Relaxed point defects in Cu2HgGeS4 (Pmn21)

Each is one defect in a periodic cell, named by the atoms that it adds and removes. Nearby atoms may have rearranged, and its site needn't be the most stable one. Unless it was free, the lattice is the bulk crystal's, which may come from another functional.

Hg in place of one Ge atom (Cu16Ge7Hg9S32, charge -2), relaxed in r2SCAN:
64
Lattice="7.7042 6.544 -6.3155 7.7042 -6.544 -6.3155 -7.7042 6.544 -6.3155" pbc="T T T"
Cu 5.766 5.408 -15.761
Ge 3.86 8.63 -15.768
S 3.84 4.291 -15.186
S 5.614 7.548 -14.895
S 7.704 4.641 -14.833
Cu 1.977 1.034 -12.63
Cu 13.441 1.029 -12.628
Cu 5.812 1.189 -12.622
Cu 9.606 1.184 -12.627
Hg 3.694 4.333 -12.619
Hg -0.004 4.36 -12.626
Ge 7.704 4.47 -12.584
Cu 5.809 7.65 -12.625
Cu 1.967 7.713 -12.634
Ge 0 10.957 -12.59
S 0.002 8.766 -12.083
S 0.004 1.94 -12.023
S 7.71 2.29 -12.019
S 5.931 5.519 -11.753
S 3.86 1.896 -11.697
S 11.554 1.894 -11.697
S 3.914 8.476 -11.673
S 1.911 5.685 -11.639
Cu 5.734 -1.098 -9.559
Cu 9.675 -1.1 -9.558
Hg 0.001 2.299 -9.601
Ge 3.846 2.087 -9.453
Hg 7.706 2.244 -9.456
Cu 5.774 5.41 -9.48
Hg -0.001 8.805 -9.534
Cu 1.939 -1.136 -9.445
Cu -1.969 5.462 -9.408
Cu 1.967 5.461 -9.41
Ge -3.87 8.66 -9.432
Ge 3.871 8.66 -9.432
S 3.865 -2.253 -8.871
S -3.863 4.268 -8.883
S 3.864 4.269 -8.883
S 7.704 -1.852 -8.793
S 2.092 1.005 -8.581
S 5.616 1.002 -8.592
S 9.794 1.002 -8.593
S 0 4.648 -8.555
S 5.621 7.535 -8.586
S -2.08 7.608 -8.564
S 2.081 7.608 -8.568
S 7.704 4.646 -8.519
Hg -3.843 4.263 -6.352
Hg 3.84 4.262 -6.354
Hg 4.004 -2.211 -6.303
Cu 1.899 1.109 -6.312
Cu 5.742 1.168 -6.318
Ge -0.001 4.442 -6.312
S 0.001 2.26 -5.764
S -1.787 5.571 -5.519
S 1.786 5.569 -5.518
S 1.772 -1.021 -5.437
S 3.794 1.933 -5.358
S -5.916 5.445 -5.404
S 5.915 5.444 -5.404
S 5.789 -0.86 -5.322
Cu 1.93 -1.135 -3.163
Hg -0.002 2.336 -3.147
S 2.084 0.992 -2.272

Hg in place of one Ge atom (Cu16Ge7Hg9S32, charge -1, atomic moments summing to 0.9 μB), loosely relaxed in r2SCAN:
64
Lattice="7.7042 6.544 -6.3155 7.7042 -6.544 -6.3155 -7.7042 6.544 -6.3155" pbc="T T T"
Cu 5.763 5.41 -15.759
Ge 3.859 8.627 -15.772
S 3.845 4.285 -15.188
S 5.611 7.547 -14.894
S 7.703 4.637 -14.842
Cu 1.958 1.018 -12.621
Cu 13.454 1.016 -12.619
Cu 5.805 1.186 -12.608
Cu 9.611 1.185 -12.612
Hg 3.73 4.35 -12.615
Ge 7.703 4.464 -12.593
Cu 1.967 7.708 -12.618
Cu 5.81 7.659 -12.619
Ge -0.001 10.956 -12.597
S 0.003 8.768 -12.077
S 0.001 1.952 -12.019
S 7.708 2.288 -12.018
S 5.939 5.53 -11.751
S 3.85 1.902 -11.706
S 11.562 1.901 -11.705
S 3.909 8.481 -11.684
S 1.926 5.684 -11.627
Cu 5.724 -1.097 -9.556
Cu 9.685 -1.098 -9.557
Hg 0.003 2.269 -9.583
Ge 3.848 2.083 -9.458
Hg 7.707 2.248 -9.459
Cu 5.771 5.405 -9.476
Hg 0.002 8.803 -9.526
Cu 1.941 -1.135 -9.442
Cu -1.972 5.469 -9.399
Cu 1.973 5.466 -9.399
Ge -3.867 8.655 -9.437
Ge 3.868 8.656 -9.439
S 3.86 -2.258 -8.871
S -3.864 4.263 -8.882
S 3.865 4.263 -8.883
S 7.705 -1.863 -8.845
S 2.096 1.002 -8.579
S 5.619 1.004 -8.589
S 9.793 1.005 -8.59
S 0 4.649 -8.566
S 5.617 7.533 -8.59
S -2.08 7.612 -8.557
S 2.083 7.612 -8.56
S 7.703 4.646 -8.525
Hg -3.837 4.269 -6.353
Hg 3.834 4.267 -6.354
Hg 3.966 -2.194 -6.298
Hg 7.705 -2.159 -6.346
Cu 1.898 1.118 -6.305
Cu 5.743 1.161 -6.299
Ge 0 4.447 -6.322
S 0.001 2.269 -5.764
S -1.781 5.565 -5.516
S 1.781 5.565 -5.517
S 1.762 -1.011 -5.434
S 3.799 1.933 -5.368
S -5.92 5.445 -5.405
S 5.917 5.442 -5.406
S 5.776 -0.864 -5.312
Cu 1.932 -1.14 -3.16
Hg -0.002 2.311 -3.163
S 2.087 0.989 -2.276

Ge in place of one S atom (Cu16Ge9Hg8S31, charge -2), loosely relaxed in r2SCAN:
64
Lattice="7.7042 6.544 -6.3155 7.7042 -6.544 -6.3155 -7.7042 6.544 -6.3155" pbc="T T T"
Cu 5.791 5.414 -15.777
Ge 3.87 8.635 -15.779
S 3.885 4.24 -15.281
S 7.718 4.622 -14.852
S 5.648 7.556 -14.914
Cu 5.805 1.144 -12.651
Cu 13.451 1.105 -12.694
Cu 1.967 7.811 -12.684
Cu 9.607 1.122 -12.565
Cu 1.911 1.166 -12.623
Hg 3.422 4.397 -12.639
Ge 7.704 4.46 -12.597
Cu 5.806 7.603 -12.632
Ge 0.067 4.502 -12.54
S -0.065 2.221 -12.12
S 0.026 8.856 -12.08
S 7.705 2.268 -12.046
S 5.935 5.479 -11.788
S 3.877 1.836 -11.685
S 11.555 1.895 -11.71
S 3.924 8.525 -11.714
Ge 1.737 5.824 -11.523
Hg 0.004 2.296 -9.605
Cu 1.922 -1.115 -9.48
Cu 5.77 -1.137 -9.474
Ge 3.872 2.081 -9.473
Hg 7.727 2.246 -9.482
Cu -1.9 5.391 -9.497
Cu 5.791 5.39 -9.533
Ge -3.817 8.628 -9.47
Ge 3.862 8.651 -9.464
Hg 0.049 8.777 -9.522
Cu 9.614 -1.185 -9.439
Cu 2.035 5.399 -9.275
S 3.841 -2.257 -8.914
S -3.831 4.279 -8.892
S 3.923 4.249 -8.819
S 2.082 1.022 -8.602
S 5.64 0.991 -8.591
S 9.809 0.998 -8.591
S -2.043 7.536 -8.607
S 5.613 7.527 -8.635
S 7.665 -1.943 -8.531
S 0.053 4.644 -8.534
S 7.716 4.657 -8.546
S 2.115 7.598 -8.516
Hg 3.849 -2.269 -6.366
Cu 1.906 1.127 -6.333
Cu 5.838 1.1 -6.317
Hg 3.83 4.212 -6.271
Hg -3.885 4.358 -6.342
Ge -0.034 4.412 -6.287
Ge 7.652 4.49 -6.293
S -0.003 2.233 -5.722
S 5.845 -1.046 -5.462
S 1.786 -1.015 -5.438
S 3.872 1.822 -5.395
S -1.775 5.549 -5.431
S 1.749 5.506 -5.422
S -5.973 5.557 -5.437
S 5.878 5.558 -5.43
Cu 1.954 -1.127 -3.163
Hg 0.03 2.273 -3.158
S 2.126 1 -2.27

Ge in place of one S atom (Cu16Ge9Hg8S31, charge -1, atomic moments summing to 0.6 μB), loosely relaxed in r2SCAN:
64
Lattice="7.7042 6.544 -6.3155 7.7042 -6.544 -6.3155 -7.7042 6.544 -6.3155" pbc="T T T"
Cu 5.795 5.409 -15.786
Ge 3.877 8.624 -15.756
S 3.891 4.242 -15.261
S 7.72 4.625 -14.85
S 5.645 7.54 -14.906
Cu 5.801 1.135 -12.651
Cu 13.475 1.125 -12.66
Cu 1.965 7.913 -12.672
Cu 1.917 1.145 -12.635
Hg 3.455 4.383 -12.645
Ge 0.046 4.502 -12.576
Ge 7.708 4.457 -12.596
Cu 5.815 7.602 -12.626
Cu 9.609 1.131 -12.535
S -0.028 2.242 -12.109
S -0.017 8.843 -12.059
S 7.697 2.264 -12.045
S 5.939 5.478 -11.792
S 3.872 1.85 -11.709
S 11.565 1.883 -11.678
S 3.928 8.49 -11.699
Ge 1.777 5.81 -11.524
Hg 0.006 2.257 -9.593
Cu 1.929 -1.126 -9.477
Cu 5.768 -1.127 -9.492
Ge 3.857 2.079 -9.493
Hg 7.698 2.259 -9.496
Cu -1.92 5.395 -9.511
Cu 5.791 5.406 -9.536
Ge -3.825 8.632 -9.476
Hg 0.014 8.79 -9.495
Cu 9.63 -1.177 -9.431
Ge 3.871 8.65 -9.444
Cu 2.003 5.447 -9.195
S 3.853 -2.259 -8.914
S -3.841 4.266 -8.898
S 3.903 4.261 -8.868
S 7.667 -1.929 -8.551
S 2.081 1.012 -8.608
S 5.629 0.998 -8.608
S 9.796 1 -8.587
S 7.71 4.651 -8.551
S -2.061 7.528 -8.61
S 5.626 7.534 -8.615
S 0.008 4.622 -8.525
S 2.104 7.633 -8.491
Hg 3.831 -2.284 -6.367
Hg -3.876 4.334 -6.35
Cu 1.916 1.124 -6.335
Cu 5.819 1.079 -6.331
Hg 3.847 4.228 -6.302
Ge -0.009 4.415 -6.276
Ge 7.676 4.482 -6.305
S 0.003 2.233 -5.734
S 5.844 -1.058 -5.472
S -1.772 5.535 -5.451
S 1.79 -1.014 -5.443
S 3.871 1.843 -5.404
S -5.956 5.541 -5.437
S 1.764 5.51 -5.417
S 5.91 5.548 -5.44
Cu 1.95 -1.132 -3.167
Hg 0.035 2.273 -3.17
S 2.112 0.997 -2.287

Ge in place of one Cu atom (Cu15Ge9Hg8S32, charge +3), loosely relaxed in r2SCAN:
64
Lattice="7.7042 6.544 -6.3155 7.7042 -6.544 -6.3155 -7.7042 6.544 -6.3155" pbc="T T T"
Cu 5.781 5.407 -15.788
S 3.855 4.291 -15.235
S 5.573 7.524 -14.903
S 7.715 4.668 -14.85
Cu 5.761 1.151 -12.663
Hg 3.887 4.54 -12.738
Ge 1.917 1.074 -12.601
Cu 9.62 1.137 -12.631
Cu 13.512 1.081 -12.586
Ge 7.711 4.445 -12.604
Ge 0.033 4.504 -12.648
Cu 1.891 7.679 -12.638
Cu 5.779 7.681 -12.625
S 7.683 2.26 -12.062
S 0.018 2.213 -12.003
S 0.006 8.824 -12.041
S 3.825 1.939 -11.725
S 11.576 1.911 -11.716
S 1.78 5.545 -11.738
S 5.955 5.551 -11.733
S 3.82 8.4 -11.674
Cu 1.956 -1.11 -9.494
Cu 5.783 -1.135 -9.462
Cu 9.675 -1.085 -9.503
Ge 11.539 2.107 -9.476
Hg 7.724 2.255 -9.52
Cu -1.933 5.404 -9.503
Cu 1.936 5.406 -9.465
Cu 5.754 5.418 -9.472
Hg 0.02 8.843 -9.481
Ge 3.823 2.087 -9.352
Ge 3.798 8.633 -9.427
Ge -3.777 8.665 -9.432
Hg -0.051 2.231 -9.235
S 3.856 -2.261 -8.917
S -3.854 4.289 -8.896
S 3.847 4.275 -8.909
S 7.759 -1.865 -8.564
S 5.62 1.005 -8.599
S 9.779 1.027 -8.597
S 7.679 4.647 -8.552
S -0.003 4.651 -8.551
S -2.062 7.526 -8.604
S 2.043 7.536 -8.59
S 5.566 7.525 -8.55
S 2.065 0.979 -8.549
Hg 3.795 -2.263 -6.372
Hg -3.485 4.083 -6.424
Cu 1.9 1.111 -6.261
Cu 5.8 1.1 -6.308
Hg 3.813 4.237 -6.339
Ge 7.621 4.426 -6.336
Ge 0.039 4.484 -6.294
S 0 2.287 -5.736
S 5.941 -1.055 -5.456
S -5.892 5.519 -5.453
S 1.768 -1.016 -5.394
S 5.906 5.504 -5.424
S -1.731 5.579 -5.413
S 1.806 5.555 -5.45
S 3.853 1.853 -5.346
Hg -0.358 2.404 -3.256
Cu 1.92 -1.135 -3.118
S 2.042 1.027 -2.253

Ge in place of one Cu atom (Cu15Ge9Hg8S32, charge +1), relaxed in r2SCAN:
64
Lattice="7.7042 6.544 -6.3155 7.7042 -6.544 -6.3155 -7.7042 6.544 -6.3155" pbc="T T T"
Cu 5.786 5.41 -15.787
Ge 3.848 8.635 -15.765
S 3.857 4.307 -15.232
S 5.609 7.534 -14.9
S 7.705 4.639 -14.835
Cu 5.814 1.097 -12.664
Hg 3.827 4.408 -12.702
Cu 9.599 1.128 -12.634
Cu 13.426 1.091 -12.646
Ge 7.701 4.433 -12.598
Cu 1.888 7.671 -12.621
Cu 5.8 7.675 -12.624
Ge 0.012 10.898 -12.589
Ge 1.8 0.966 -12.522
S 7.697 2.25 -12.052
S -0.057 8.729 -12.059
S -0.279 2.457 -11.942
S 11.52 1.881 -11.688
S 3.946 1.97 -11.697
S 1.747 5.546 -11.728
S 5.939 5.533 -11.744
S 3.842 8.355 -11.667
Cu 5.788 -1.127 -9.477
Cu 9.652 -1.092 -9.474
Hg 7.723 2.292 -9.508
Cu -1.932 5.448 -9.491
Cu 1.935 5.419 -9.458
Cu 5.786 5.408 -9.472
Hg 0.014 8.815 -9.507
Cu 1.976 -1.194 -9.387
Ge 3.856 2.116 -9.424
Hg -0.028 2.288 -9.378
Ge 3.843 8.636 -9.431
S 3.911 -2.279 -8.851
S -3.839 4.285 -8.915
S 3.856 4.3 -8.901
S 2.072 0.995 -8.63
S 5.627 1.016 -8.624
S 9.779 1.028 -8.579
S 5.618 7.534 -8.588
S -2.09 7.573 -8.613
S 2.072 7.553 -8.585
S 7.726 -1.857 -8.526
S -0.005 4.68 -8.53
S 7.72 4.664 -8.507
Cu 5.709 1.194 -6.372
Hg -3.598 4.097 -6.417
Hg 3.872 -2.285 -6.297
Ge 7.627 -1.968 -6.279
Cu 1.898 1.116 -6.333
Hg 3.888 4.374 -6.347
Ge 0.029 4.463 -6.287
S -0.003 2.28 -5.734
S 1.77 -1.014 -5.447
S 5.869 -0.891 -5.44
S 3.811 1.975 -5.434
S -1.751 5.537 -5.428
S 6.004 5.543 -5.421
S 1.786 5.551 -5.429
S -5.805 5.101 -5.323
Cu 1.944 -1.147 -3.17
Ge 3.888 2.144 -3.197
Hg -0.126 2.342 -3.187
S 2.083 1.046 -2.44

Ge in place of one Cu atom (Cu15Ge9Hg8S32, charge +2, atomic moments summing to 0.8 μB), relaxed in r2SCAN:
64
Lattice="7.7042 6.544 -6.3155 7.7042 -6.544 -6.3155 -7.7042 6.544 -6.3155" pbc="T T T"
Cu 5.779 5.409 -15.787
Ge 3.839 8.64 -15.768
S 3.859 4.291 -15.225
S 5.595 7.531 -14.899
S 7.706 4.654 -14.845
Cu 5.806 1.118 -12.656
Hg 3.864 4.452 -12.707
Ge 1.896 1.075 -12.594
Cu 9.611 1.131 -12.636
Cu 13.441 1.101 -12.617
Ge 7.707 4.443 -12.605
Cu 1.884 7.661 -12.63
Cu 5.782 7.678 -12.624
S 7.701 2.262 -12.054
S -0.161 2.327 -11.962
S -0.012 8.789 -12.041
S 11.531 1.906 -11.692
S 3.947 1.969 -11.674
S 1.762 5.53 -11.733
S 5.948 5.542 -11.738
S 3.824 8.382 -11.674
Cu 1.948 -1.134 -9.468
Cu 5.782 -1.134 -9.464
Cu 9.666 -1.105 -9.484
Hg 7.727 2.267 -9.51
Cu -1.937 5.412 -9.485
Cu 1.934 5.404 -9.463
Cu 5.768 5.41 -9.473
Ge -3.801 8.672 -9.479
Hg 0.005 8.824 -9.479
Ge 3.863 2.106 -9.376
Ge 3.814 8.635 -9.43
Hg -0.034 2.254 -9.313
S 3.867 -2.265 -8.895
S -3.857 4.284 -8.9
S 3.854 4.29 -8.89
S 2.081 0.995 -8.595
S 5.637 1.005 -8.59
S 9.78 1.013 -8.587
S -2.084 7.541 -8.603
S 2.056 7.537 -8.59
S 5.585 7.529 -8.574
S 7.738 -1.87 -8.54
S -0.004 4.659 -8.537
S 7.701 4.654 -8.534
Hg -3.56 4.1 -6.408
Hg 3.83 -2.272 -6.345
Ge 7.683 -2.031 -6.302
Cu 1.905 1.126 -6.305
Cu 5.777 1.134 -6.318
Hg 3.85 4.307 -6.334
Ge 7.668 4.404 -6.306
Ge 0.038 4.466 -6.289
S -0.002 2.276 -5.741
S 1.771 -1.008 -5.435
S 5.911 -0.99 -5.439
S 3.845 1.911 -5.397
S -5.857 5.36 -5.41
S -1.739 5.549 -5.418
S 5.948 5.531 -5.424
S 1.793 5.554 -5.435
Cu 1.93 -1.132 -3.16
Hg -0.255 2.375 -3.233
S 2.048 1.042 -2.414

Hg in place of one Cu atom (Cu39Ge20Hg21S80, charge +1), relaxed in r2SCAN:
160
Lattice="15.4084 0 0 7.7042 -6.544 -12.6311 7.7042 13.0879 -6.3155" pbc="T T T"
S 21.357 5.535 -18.06
S 24.892 5.523 -18.061
S 29.05 5.5 -18.051
S 17.219 5.286 -17.982
Ge 26.961 2.107 -15.753
Hg 15.416 2.265 -15.803
Hg 23.11 2.275 -15.809
Cu 13.458 5.403 -15.77
Cu 21.195 5.449 -15.785
Cu 25.037 5.441 -15.784
Ge 19.267 2.1 -15.745
Cu 17.353 5.388 -15.696
S 19.295 4.288 -15.192
S 26.946 4.294 -15.204
S 13.329 1.025 -14.9
S 17.49 1.013 -14.9
S 21.04 1.009 -14.905
S 25.191 1.017 -14.901
S 13.304 7.528 -14.888
S 17.502 7.548 -14.917
S 21.05 7.561 -14.877
S 25.193 7.555 -14.885
S 15.401 -1.903 -14.84
S 23.126 -1.877 -14.842
S 15.393 4.64 -14.824
S 23.115 4.65 -14.841
Cu 13.56 -5.451 -12.662
Hg 19.242 -2.265 -12.658
Hg 11.565 -2.113 -12.697
Hg 11.548 4.279 -12.656
Cu 21.104 -5.498 -12.641
Hg 9.614 -5.428 -12.629
Cu 17.336 -5.444 -12.613
Ge 15.411 -2.104 -12.596
Ge 23.079 -2.042 -12.595
Cu 9.645 1.119 -12.624
Cu 13.504 1.134 -12.628
Cu 17.347 1.118 -12.627
Cu 21.203 1.141 -12.634
Hg 19.262 4.288 -12.639
Ge 15.405 4.432 -12.582
Ge 23.117 4.44 -12.595
Cu 13.486 7.648 -12.598
Cu 17.333 7.645 -12.624
Cu 25.039 7.647 -12.6
Cu 21.191 7.657 -12.595
S 23.126 2.25 -12.054
S 15.413 8.789 -12.058
S 15.437 -4.293 -12.042
S 22.896 -4.205 -11.951
S 15.424 2.244 -12.044
S 23.117 8.785 -12.049
S 19.238 -4.638 -11.673
S 9.463 -1.006 -11.719
S 13.655 -0.988 -11.73
S 17.179 -1.004 -11.749
S 21.311 -0.973 -11.747
S 11.569 1.899 -11.682
S 19.266 1.904 -11.686
S 13.63 5.519 -11.741
S 17.18 5.532 -11.749
S 21.346 5.528 -11.74
S 24.888 5.526 -11.736
S 11.558 8.442 -11.68
S 19.26 8.449 -11.683
S 11.754 -4.511 -11.625
Hg 15.431 -4.282 -9.494
Cu 13.473 -1.101 -9.458
Cu 17.329 -1.119 -9.478
Cu 21.176 -1.095 -9.469
Hg 15.41 2.249 -9.5
Hg 7.701 2.27 -9.511
Cu 9.636 5.427 -9.455
Cu 13.479 5.44 -9.462
Cu 17.332 5.449 -9.467
Cu 21.189 5.445 -9.461
Hg 15.413 8.807 -9.508
Hg 23.111 8.797 -9.507
Ge 11.584 -4.406 -9.372
Ge 19.252 -4.437 -9.428
Cu 9.635 -1.092 -9.432
Ge 11.56 2.114 -9.441
Ge 19.259 2.11 -9.443
Ge 11.552 8.641 -9.438
Ge 19.253 8.65 -9.437
Hg 7.683 -4.286 -9.344
S 11.555 -2.218 -8.852
S 19.26 -2.243 -8.903
S 11.561 4.305 -8.893
S 19.257 4.309 -8.918
S 11.561 10.834 -8.893
S 19.242 10.84 -8.889
S 9.785 1.035 -8.583
S 13.328 1.023 -8.585
S 17.492 1.012 -8.592
S 21.036 1.027 -8.592
S 9.779 7.555 -8.582
S 13.332 7.562 -8.59
S 17.482 7.562 -8.583
S 21.029 7.565 -8.581
S 7.696 -1.873 -8.52
S 15.402 -1.9 -8.533
S 7.702 4.645 -8.526
S 15.408 4.642 -8.544
S 15.393 11.186 -8.528
S 23.114 11.188 -8.523
Hg 19.277 -2.277 -6.362
Hg 19.256 4.314 -6.383
Hg 11.714 10.709 -6.376
Hg 11.556 -2.242 -6.292
Ge 7.7 -2.103 -6.274
Ge 15.407 -2.115 -6.291
Cu 5.8 1.118 -6.312
Cu 9.646 1.122 -6.305
Cu 13.496 1.115 -6.307
Cu 17.352 1.114 -6.309
Hg 11.548 4.272 -6.349
Ge 7.703 4.425 -6.282
Ge 15.412 4.438 -6.304
Cu 9.62 7.614 -6.3
Cu 21.178 7.627 -6.304
Cu 13.501 7.651 -6.318
Cu 17.331 7.65 -6.308
Hg 19.249 10.8 -6.343
Ge 7.676 10.915 -6.289
Ge 15.42 10.974 -6.284
S 15.426 2.243 -5.759
S 7.716 2.235 -5.736
S 7.692 8.739 -5.727
S 15.412 8.788 -5.728
S 17.191 -1.032 -5.464
S 5.926 -1.014 -5.437
S 9.467 -1.002 -5.426
S 13.649 -1.013 -5.424
S 11.569 1.893 -5.362
S 19.287 1.92 -5.409
S 5.931 5.51 -5.423
S 9.475 5.503 -5.41
S 13.64 5.517 -5.443
S 17.179 5.528 -5.439
S 11.554 8.387 -5.356
S 19.259 8.432 -5.366
Cu 17.343 -1.201 -3.204
Cu 5.767 -1.114 -3.163
Cu 9.611 -1.126 -3.153
Ge 3.882 2.128 -3.174
Hg 7.717 2.267 -3.193
Hg 15.213 2.344 -3.238
Cu 13.482 5.427 -3.167
Cu 17.346 5.449 -3.17
Cu 13.464 -1.157 -3.148
Ge 11.536 2.097 -3.119
Cu 5.779 5.449 -3.145
Cu 9.637 5.418 -3.126
S 3.85 4.307 -2.595
S 11.566 4.29 -2.572
S 17.44 1.015 -2.525
S 5.615 1.011 -2.288
S 9.771 1.003 -2.264
S 13.299 0.976 -2.273

One Cu vacancy (Cu39Ge20Hg20S80, charge -1), relaxed in r2SCAN:
159
Lattice="15.4084 0 0 7.7042 -6.544 -12.6311 7.7042 13.0879 -6.3155" pbc="T T T"
S 21.326 5.525 -18.073
S 24.878 5.532 -18.068
S 29.041 5.544 -18.069
S 17.129 5.583 -18.054
Ge 19.258 2.122 -15.775
Ge 26.965 2.11 -15.76
Hg 15.402 2.273 -15.831
Hg 23.116 2.262 -15.818
Cu 17.328 5.444 -15.796
Cu 21.189 5.448 -15.79
Cu 25.044 5.448 -15.788
Cu 13.485 5.453 -15.787
S 19.26 4.312 -15.214
S 26.967 4.305 -15.214
S 13.328 1.017 -14.909
S 17.488 1.032 -14.912
S 21.027 1.031 -14.91
S 25.195 1.014 -14.905
S 13.364 7.584 -14.921
S 17.51 7.565 -14.879
S 21.044 7.559 -14.877
S 25.204 7.567 -14.893
S 15.406 -1.899 -14.849
S 23.088 -1.897 -14.843
S 15.408 4.646 -14.841
S 23.116 4.647 -14.848
Hg 19.262 -2.264 -12.655
Hg 11.554 4.279 -12.666
Hg 19.253 4.287 -12.671
Cu 13.453 -5.401 -12.603
Cu 17.334 -5.42 -12.612
Cu 21.214 -5.384 -12.617
Hg 11.491 -2.428 -12.635
Ge 15.387 -2.106 -12.602
Ge 23.08 -2.113 -12.594
Cu 9.629 1.101 -12.623
Cu 13.488 1.097 -12.626
Cu 17.33 1.117 -12.632
Cu 21.196 1.133 -12.633
Ge 15.402 4.432 -12.598
Ge 23.112 4.441 -12.602
Cu 13.501 7.654 -12.644
Cu 17.336 7.656 -12.604
Cu 21.194 7.665 -12.596
Cu 25.045 7.659 -12.604
S 15.404 -4.299 -12.054
S 23.146 -4.278 -12.116
S 15.403 2.24 -12.052
S 23.12 2.25 -12.054
S 15.412 8.79 -12.047
S 23.121 8.793 -12.04
S 9.463 -1.022 -11.766
S 13.59 -1.048 -11.776
S 17.166 -1.013 -11.761
S 21.321 -0.989 -11.755
S 19.263 -4.645 -11.68
S 11.559 1.899 -11.688
S 19.257 1.909 -11.69
S 13.634 5.529 -11.747
S 17.174 5.524 -11.74
S 21.339 5.525 -11.743
S 24.885 5.529 -11.744
S 11.573 8.446 -11.687
S 19.262 8.449 -11.675
S 11.499 -4.739 -11.646
Hg 7.787 -4.302 -9.621
Ge 11.582 -4.441 -9.452
Hg 15.405 -4.298 -9.505
Cu 9.616 -1.131 -9.49
Cu 13.472 -1.121 -9.494
Cu 17.326 -1.119 -9.487
Cu 21.178 -1.123 -9.48
Hg 7.707 2.251 -9.503
Hg 15.406 2.26 -9.5
Cu 9.634 5.439 -9.46
Cu 13.484 5.439 -9.463
Cu 17.334 5.437 -9.458
Cu 21.187 5.443 -9.461
Hg 15.406 8.825 -9.5
Hg 23.116 8.842 -9.485
Ge 19.276 -4.434 -9.434
Ge 11.557 2.105 -9.443
Ge 19.26 2.109 -9.445
Ge 11.56 8.658 -9.439
Ge 19.258 8.661 -9.431
S 11.552 -2.246 -8.904
S 19.252 -2.24 -8.897
S 11.556 4.299 -8.896
S 19.26 4.303 -8.896
S 11.561 10.842 -8.888
S 19.265 10.852 -8.891
S 9.788 1.003 -8.594
S 13.327 1.009 -8.59
S 17.49 1.012 -8.594
S 21.032 1.012 -8.597
S 9.787 7.565 -8.592
S 13.333 7.562 -8.591
S 17.486 7.563 -8.584
S 21.035 7.566 -8.589
S 7.693 -1.924 -8.542
S 15.4 -1.901 -8.539
S 7.704 4.641 -8.53
S 15.407 4.639 -8.52
S 15.411 11.199 -8.53
S 23.121 11.203 -8.515
Hg 11.553 -2.266 -6.367
Hg 19.252 -2.259 -6.347
Ge 7.701 -2.11 -6.299
Ge 15.406 -2.106 -6.291
Cu 5.797 1.119 -6.312
Cu 9.641 1.115 -6.308
Cu 13.499 1.123 -6.304
Cu 17.334 1.125 -6.307
Hg 11.553 4.279 -6.342
Hg 19.247 4.282 -6.341
Ge 7.706 4.436 -6.281
Ge 15.403 4.424 -6.268
Cu 17.332 7.642 -6.303
Cu 9.642 7.663 -6.311
Cu 13.496 7.662 -6.317
Cu 21.196 7.655 -6.314
Hg 19.272 10.841 -6.336
Hg 11.436 10.913 -6.319
Ge 7.72 10.989 -6.256
Ge 15.396 10.985 -6.282
S 7.718 2.246 -5.733
S 15.413 2.246 -5.698
S 7.705 8.784 -5.742
S 15.415 8.791 -5.737
S 5.933 -1.015 -5.438
S 9.474 -1.017 -5.442
S 13.634 -1.017 -5.439
S 17.176 -1.007 -5.439
S 11.565 1.9 -5.369
S 19.275 1.903 -5.392
S 5.931 5.525 -5.431
S 9.477 5.535 -5.43
S 13.63 5.534 -5.433
S 17.174 5.523 -5.413
S 19.261 8.446 -5.375
S 11.569 8.479 -5.387
Cu 5.77 -1.109 -3.156
Cu 9.637 -1.104 -3.165
Cu 13.486 -1.098 -3.156
Cu 17.35 -1.08 -3.158
Hg 7.7 2.251 -3.173
Cu 13.47 5.447 -3.151
Ge 3.844 2.091 -3.141
Ge 11.569 2.114 -3.121
Hg 15.536 2.221 -3.105
Cu 5.768 5.42 -3.149
Cu 9.628 5.441 -3.147
Cu 17.336 5.41 -3.122
S 3.854 4.283 -2.563
S 11.55 4.307 -2.578
S 5.63 1.018 -2.268
S 9.796 1.02 -2.272
S 13.344 1.031 -2.278
S 2.149 1.002 -2.23
